Relaxed structures from a DFT study of Mo(CO)2(NO) adsorbed on Mo(111)

They can include metastable forms and reference structures, such as a clean host or a free molecule. Learned potentials proposed many of the starting structures, and made any amorphous part.

A slab (C2Mo85NO3), relaxed in rev-vdW-DF2 with the first 42 atoms held:
91
Lattice="11.7814 0 0 -5.8907 10.203 0 0 0 25" pbc="T T F"
Mo 9.257 0.486 6
Mo 1.683 1.943 6
Mo 5.891 3.401 6
Mo -1.683 4.859 6
Mo 2.525 6.316 6
Mo 6.732 7.774 6
Mo -0.841 9.231 6
Mo 6.732 0.972 6.909
Mo -0.841 2.429 6.909
Mo 3.366 3.887 6.909
Mo 7.574 5.344 6.909
Mo 0 6.802 6.909
Mo 4.208 8.26 6.909
Mo -3.366 9.717 6.909
Mo 0 0 7.818
Mo 4.208 1.458 7.818
Mo 8.415 2.915 7.818
Mo 0.842 4.373 7.818
Mo 5.049 5.83 7.818
Mo -2.525 7.288 7.818
Mo 1.683 8.745 7.818
Mo 9.257 0.486 8.727
Mo 1.683 1.943 8.727
Mo 5.891 3.401 8.727
Mo -1.683 4.859 8.727
Mo 2.525 6.316 8.727
Mo 6.732 7.774 8.727
Mo -0.841 9.231 8.727
Mo 6.732 0.972 9.636
Mo -0.841 2.429 9.636
Mo 3.366 3.887 9.636
Mo 7.574 5.344 9.636
Mo 0 6.802 9.636
Mo 4.208 8.26 9.636
Mo -3.366 9.717 9.636
Mo 0 0 10.545
Mo 4.208 1.458 10.545
Mo 8.415 2.915 10.545
Mo 0.842 4.373 10.545
Mo 5.049 5.83 10.545
Mo -2.525 7.288 10.545
Mo 1.683 8.745 10.545
Mo 9.254 0.468 11.472
Mo 1.681 1.95 11.471
Mo 5.887 3.396 11.464
Mo -1.684 4.858 11.461
Mo 2.532 6.319 11.466
Mo 6.719 7.78 11.46
Mo -0.838 9.243 11.466
Mo -0.002 6.796 12.342
Mo 6.73 0.956 12.394
Mo -0.834 2.421 12.394
Mo 3.348 3.903 12.38
Mo 7.584 5.336 12.356
Mo 4.193 8.238 12.389
Mo -3.369 9.736 12.39
Mo 4.19 1.5 13.322
Mo 8.426 2.874 13.296
Mo 0.851 4.388 13.303
Mo 5.044 5.812 13.318
Mo -2.548 7.32 13.265
Mo 1.689 8.717 13.348
Mo 5.869 10.194 13.313
Mo 9.222 0.45 14.234
Mo 1.647 1.964 14.244
Mo 5.9 3.385 14.196
Mo -1.686 4.827 14.223
Mo 6.727 7.773 14.202
Mo -0.852 9.283 14.228
Mo 2.548 6.295 14.276
Mo -0.837 2.402 15.041
Mo 7.649 5.318 14.966
Mo -0.19 6.833 14.988
Mo -3.377 9.762 15.023
Mo 6.701 0.954 15.056
Mo 3.334 3.87 15.145
Mo 4.255 8.258 15.108
Mo 8.404 2.88 15.747
Mo 11.764 0.012 15.823
Mo 4.249 1.509 15.836
Mo -2.604 7.346 15.751
Mo 0.782 4.389 15.895
Mo 5.337 5.712 15.86
Mo 1.582 8.582 15.894
C 0.959 6.57 16.691
Mo 3.028 6.341 16.951
O 3.761 3.214 17.132
N 4.114 4.604 17.057
C 3.827 8.085 17.265
O 4.648 9.064 17.285
O 1.015 5.615 17.646

A slab (C2Mo85NO3), relaxed in rev-vdW-DF2 with the first 42 atoms held:
91
Lattice="11.7814 0 0 -5.8907 10.203 0 0 0 25" pbc="T T F"
Mo 9.257 0.486 6
Mo 1.683 1.943 6
Mo 5.891 3.401 6
Mo -1.683 4.859 6
Mo 2.525 6.316 6
Mo 6.732 7.774 6
Mo -0.841 9.231 6
Mo 6.732 0.972 6.909
Mo -0.841 2.429 6.909
Mo 3.366 3.887 6.909
Mo 7.574 5.344 6.909
Mo 0 6.802 6.909
Mo 4.208 8.26 6.909
Mo -3.366 9.717 6.909
Mo 0 0 7.818
Mo 4.208 1.458 7.818
Mo 8.415 2.915 7.818
Mo 0.842 4.373 7.818
Mo 5.049 5.83 7.818
Mo -2.525 7.288 7.818
Mo 1.683 8.745 7.818
Mo 9.257 0.486 8.727
Mo 1.683 1.943 8.727
Mo 5.891 3.401 8.727
Mo -1.683 4.859 8.727
Mo 2.525 6.316 8.727
Mo 6.732 7.774 8.727
Mo -0.841 9.231 8.727
Mo 6.732 0.972 9.636
Mo -0.841 2.429 9.636
Mo 3.366 3.887 9.636
Mo 7.574 5.344 9.636
Mo 0 6.802 9.636
Mo 4.208 8.26 9.636
Mo -3.366 9.717 9.636
Mo 0 0 10.545
Mo 4.208 1.458 10.545
Mo 8.415 2.915 10.545
Mo 0.842 4.373 10.545
Mo 5.049 5.83 10.545
Mo -2.525 7.288 10.545
Mo 1.683 8.745 10.545
Mo -0.842 9.234 11.438
Mo 9.263 0.483 11.471
Mo 1.681 1.95 11.47
Mo 5.887 3.394 11.468
Mo -1.686 4.851 11.47
Mo 2.521 6.317 11.47
Mo 6.733 7.776 11.465
Mo 6.722 0.962 12.372
Mo -0.841 2.422 12.394
Mo 3.359 3.884 12.392
Mo 7.57 5.33 12.383
Mo -0.002 6.809 12.365
Mo 4.215 8.261 12.396
Mo -3.357 9.706 12.355
Mo 0.045 0.004 13.322
Mo 4.187 1.45 13.329
Mo 8.405 2.878 13.311
Mo 0.811 4.398 13.316
Mo 5.04 5.828 13.302
Mo -2.533 7.274 13.302
Mo 1.69 8.75 13.312
Mo 9.275 0.453 14.238
Mo 1.688 1.965 14.241
Mo 5.879 3.396 14.232
Mo -1.721 4.856 14.238
Mo 2.516 6.336 14.247
Mo 6.724 7.75 14.217
Mo -0.849 9.228 14.154
Mo -0.845 2.415 15.04
Mo 3.317 3.911 15.035
Mo 7.538 5.282 15.024
Mo 4.259 8.279 15.042
Mo 6.712 0.979 15.084
Mo -0.01 6.821 15.084
Mo -3.358 9.67 15.098
Mo 5.039 5.811 15.747
Mo 0.074 0.053 15.836
Mo 8.413 2.867 15.803
Mo 0.764 4.4 15.807
Mo -2.599 7.151 15.813
Mo 1.786 8.733 15.81
Mo 4.115 1.596 15.89
Mo -0.855 9.243 16.776
N 3.236 0.126 17.005
O -4.024 9.856 17.099
C 6.385 0.442 17.21
C -0.51 7.321 17.198
O 7.272 1.339 17.329
O -0.027 6.145 17.311

A slab (C2Mo85NO3), relaxed in rev-vdW-DF2 with the first 42 atoms held:
91
Lattice="11.7814 0 0 -5.8907 10.203 0 0 0 25" pbc="T T F"
Mo 9.257 0.486 6
Mo 1.683 1.943 6
Mo 5.891 3.401 6
Mo -1.683 4.859 6
Mo 2.525 6.316 6
Mo 6.732 7.774 6
Mo -0.841 9.231 6
Mo 6.732 0.972 6.909
Mo -0.841 2.429 6.909
Mo 3.366 3.887 6.909
Mo 7.574 5.344 6.909
Mo 0 6.802 6.909
Mo 4.208 8.26 6.909
Mo -3.366 9.717 6.909
Mo 0 0 7.818
Mo 4.208 1.458 7.818
Mo 8.415 2.915 7.818
Mo 0.842 4.373 7.818
Mo 5.049 5.83 7.818
Mo -2.525 7.288 7.818
Mo 1.683 8.745 7.818
Mo 9.257 0.486 8.727
Mo 1.683 1.943 8.727
Mo 5.891 3.401 8.727
Mo -1.683 4.859 8.727
Mo 2.525 6.316 8.727
Mo 6.732 7.774 8.727
Mo -0.841 9.231 8.727
Mo 6.732 0.972 9.636
Mo -0.841 2.429 9.636
Mo 3.366 3.887 9.636
Mo 7.574 5.344 9.636
Mo 0 6.802 9.636
Mo 4.208 8.26 9.636
Mo -3.366 9.717 9.636
Mo 0 0 10.545
Mo 4.208 1.458 10.545
Mo 8.415 2.915 10.545
Mo 0.842 4.373 10.545
Mo 5.049 5.83 10.545
Mo -2.525 7.288 10.545
Mo 1.683 8.745 10.545
Mo 9.25 0.487 11.438
Mo 1.694 1.944 11.469
Mo 5.89 3.407 11.472
Mo -1.685 4.854 11.47
Mo 2.52 6.317 11.474
Mo 6.729 7.774 11.464
Mo -0.834 9.233 11.469
Mo 6.739 0.964 12.346
Mo -0.852 2.421 12.357
Mo 3.367 3.893 12.399
Mo 7.561 5.341 12.398
Mo 0 6.799 12.392
Mo 4.21 8.271 12.356
Mo -3.352 9.716 12.379
Mo 4.249 1.468 13.321
Mo 8.395 2.913 13.32
Mo 0.828 4.341 13.307
Mo 5.02 5.861 13.319
Mo -2.523 7.279 13.298
Mo 1.691 8.739 13.347
Mo -5.884 10.2 13.294
Mo 9.261 0.484 14.153
Mo 1.7 1.922 14.23
Mo -1.707 4.846 14.228
Mo 2.488 6.328 14.242
Mo 6.752 7.779 14.212
Mo -0.853 9.229 14.247
Mo 5.9 3.431 14.266
Mo 3.352 3.912 15.039
Mo 7.526 5.374 15.045
Mo -0.019 6.738 15.033
Mo -3.332 9.708 15.012
Mo -0.853 2.412 15.054
Mo 4.246 8.29 15.095
Mo 6.731 0.966 15.177
Mo -2.527 7.287 15.747
Mo 0.121 0.016 15.818
Mo 4.194 1.478 15.787
Mo 8.379 2.986 15.814
Mo 0.823 4.316 15.811
Mo 4.943 5.864 15.833
Mo 1.57 8.618 15.921
Mo 9.367 0.462 16.753
N 3.312 8.576 16.982
C 7.096 0.699 17.134
O 4.376 7.582 17.091
C 10.687 1.876 17.187
O -0.309 2.881 17.289
O 7.379 0.542 18.306

A slab (C2Mo85NO3), relaxed in rev-vdW-DF2 with the first 42 atoms held:
91
Lattice="11.7814 0 0 -5.8907 10.203 0 0 0 25" pbc="T T F"
Mo 9.257 0.486 6
Mo 1.683 1.943 6
Mo 5.891 3.401 6
Mo -1.683 4.859 6
Mo 2.525 6.316 6
Mo 6.732 7.774 6
Mo -0.841 9.231 6
Mo 6.732 0.972 6.909
Mo -0.841 2.429 6.909
Mo 3.366 3.887 6.909
Mo 7.574 5.344 6.909
Mo 0 6.802 6.909
Mo 4.208 8.26 6.909
Mo -3.366 9.717 6.909
Mo 0 0 7.818
Mo 4.208 1.458 7.818
Mo 8.415 2.915 7.818
Mo 0.842 4.373 7.818
Mo 5.049 5.83 7.818
Mo -2.525 7.288 7.818
Mo 1.683 8.745 7.818
Mo 9.257 0.486 8.727
Mo 1.683 1.943 8.727
Mo 5.891 3.401 8.727
Mo -1.683 4.859 8.727
Mo 2.525 6.316 8.727
Mo 6.732 7.774 8.727
Mo -0.841 9.231 8.727
Mo 6.732 0.972 9.636
Mo -0.841 2.429 9.636
Mo 3.366 3.887 9.636
Mo 7.574 5.344 9.636
Mo 0 6.802 9.636
Mo 4.208 8.26 9.636
Mo -3.366 9.717 9.636
Mo 0 0 10.545
Mo 4.208 1.458 10.545
Mo 8.415 2.915 10.545
Mo 0.842 4.373 10.545
Mo 5.049 5.83 10.545
Mo -2.525 7.288 10.545
Mo 1.683 8.745 10.545
Mo 6.732 7.771 11.443
Mo 9.253 0.495 11.468
Mo 1.688 1.937 11.474
Mo 5.885 3.397 11.474
Mo -1.691 4.864 11.467
Mo 2.527 6.319 11.465
Mo -0.837 9.228 11.474
Mo 6.733 0.963 12.402
Mo -0.848 2.43 12.376
Mo 3.364 3.87 12.38
Mo 7.56 5.351 12.371
Mo 0.012 6.806 12.381
Mo 4.227 8.273 12.356
Mo -3.372 9.699 12.352
Mo 0 0 13.313
Mo 4.195 1.405 13.319
Mo 8.391 2.943 13.319
Mo 0.829 4.367 13.292
Mo 5.028 5.836 13.311
Mo -2.53 7.288 13.319
Mo 1.723 8.744 13.32
Mo 9.258 0.525 14.215
Mo 1.657 1.913 14.235
Mo 5.858 3.379 14.238
Mo -1.687 4.893 14.214
Mo 2.528 6.302 14.211
Mo 6.711 7.769 14.18
Mo -0.815 9.204 14.259
Mo 6.752 0.959 15.049
Mo -0.898 2.468 15.024
Mo 3.326 3.837 15.005
Mo 0.053 6.814 15.03
Mo 7.537 5.335 15.082
Mo 4.21 8.312 15.111
Mo -3.37 9.675 15.164
Mo 0.834 4.369 15.742
Mo 4.231 1.447 15.777
Mo 8.403 2.96 15.82
Mo -2.418 7.257 15.837
Mo 1.725 8.694 15.838
Mo 11.623 0.171 15.925
Mo 4.9 5.723 15.861
Mo 6.652 7.678 16.779
N 4.608 7.374 17.002
C -4.139 9.704 16.971
O 3.549 8.351 17.131
C 7.669 6.037 17.183
O 8 4.8 17.281
O -5.055 9.761 17.867

A slab (C2Mo85NO3), relaxed in rev-vdW-DF2 with the first 42 atoms held:
91
Lattice="11.7814 0 0 -5.8907 10.203 0 0 0 25" pbc="T T F"
Mo 9.257 0.486 6
Mo 1.683 1.943 6
Mo 5.891 3.401 6
Mo -1.683 4.859 6
Mo 2.525 6.316 6
Mo 6.732 7.774 6
Mo -0.841 9.231 6
Mo 6.732 0.972 6.909
Mo -0.841 2.429 6.909
Mo 3.366 3.887 6.909
Mo 7.574 5.344 6.909
Mo 0 6.802 6.909
Mo 4.208 8.26 6.909
Mo -3.366 9.717 6.909
Mo 0 0 7.818
Mo 4.208 1.458 7.818
Mo 8.415 2.915 7.818
Mo 0.842 4.373 7.818
Mo 5.049 5.83 7.818
Mo -2.525 7.288 7.818
Mo 1.683 8.745 7.818
Mo 9.257 0.486 8.727
Mo 1.683 1.943 8.727
Mo 5.891 3.401 8.727
Mo -1.683 4.859 8.727
Mo 2.525 6.316 8.727
Mo 6.732 7.774 8.727
Mo -0.841 9.231 8.727
Mo 6.732 0.972 9.636
Mo -0.841 2.429 9.636
Mo 3.366 3.887 9.636
Mo 7.574 5.344 9.636
Mo 0 6.802 9.636
Mo 4.208 8.26 9.636
Mo -3.366 9.717 9.636
Mo 0 0 10.545
Mo 4.208 1.458 10.545
Mo 8.415 2.915 10.545
Mo 0.842 4.373 10.545
Mo 5.049 5.83 10.545
Mo -2.525 7.288 10.545
Mo 1.683 8.745 10.545
Mo 9.257 0.483 11.464
Mo 1.682 1.952 11.471
Mo 5.891 3.393 11.467
Mo -1.685 4.856 11.468
Mo 2.519 6.318 11.465
Mo 6.733 7.777 11.466
Mo -0.841 9.223 11.457
Mo 6.734 0.964 12.399
Mo -0.831 2.434 12.4
Mo 3.36 3.886 12.401
Mo 7.564 5.336 12.39
Mo -0.017 6.809 12.362
Mo 4.209 8.263 12.38
Mo -3.363 9.716 12.397
Mo 0.013 0.015 13.293
Mo 4.204 1.464 13.283
Mo 8.405 2.887 13.304
Mo 0.825 4.399 13.308
Mo 5.047 5.821 13.286
Mo -2.523 7.28 13.292
Mo 1.661 8.724 13.316
Mo 9.262 0.491 14.244
Mo -1.715 4.855 14.235
Mo 2.514 6.329 14.211
Mo -0.847 9.248 14.204
Mo 1.692 1.971 14.274
Mo 5.884 3.391 14.263
Mo 6.72 7.775 14.256
Mo -0.815 2.455 15.029
Mo 3.335 3.926 15.03
Mo 7.538 5.292 15.01
Mo 4.223 8.26 14.998
Mo 6.74 0.94 15.086
Mo -0.038 6.773 15.104
Mo -3.377 9.728 15.062
Mo 5.036 5.841 15.74
Mo 11.76 0.02 15.751
Mo 4.208 1.414 15.803
Mo 8.426 2.877 15.764
Mo 0.878 4.445 15.832
Mo -2.669 7.273 15.79
Mo 1.803 8.764 15.866
Mo -0.907 9.027 16.94
N 0.556 7.606 16.992
O 0.402 6.138 17.094
C 4.293 0.474 17.873
C -2.171 7.974 18.077
O 3.932 1.403 18.525
O -2.878 7.393 18.814
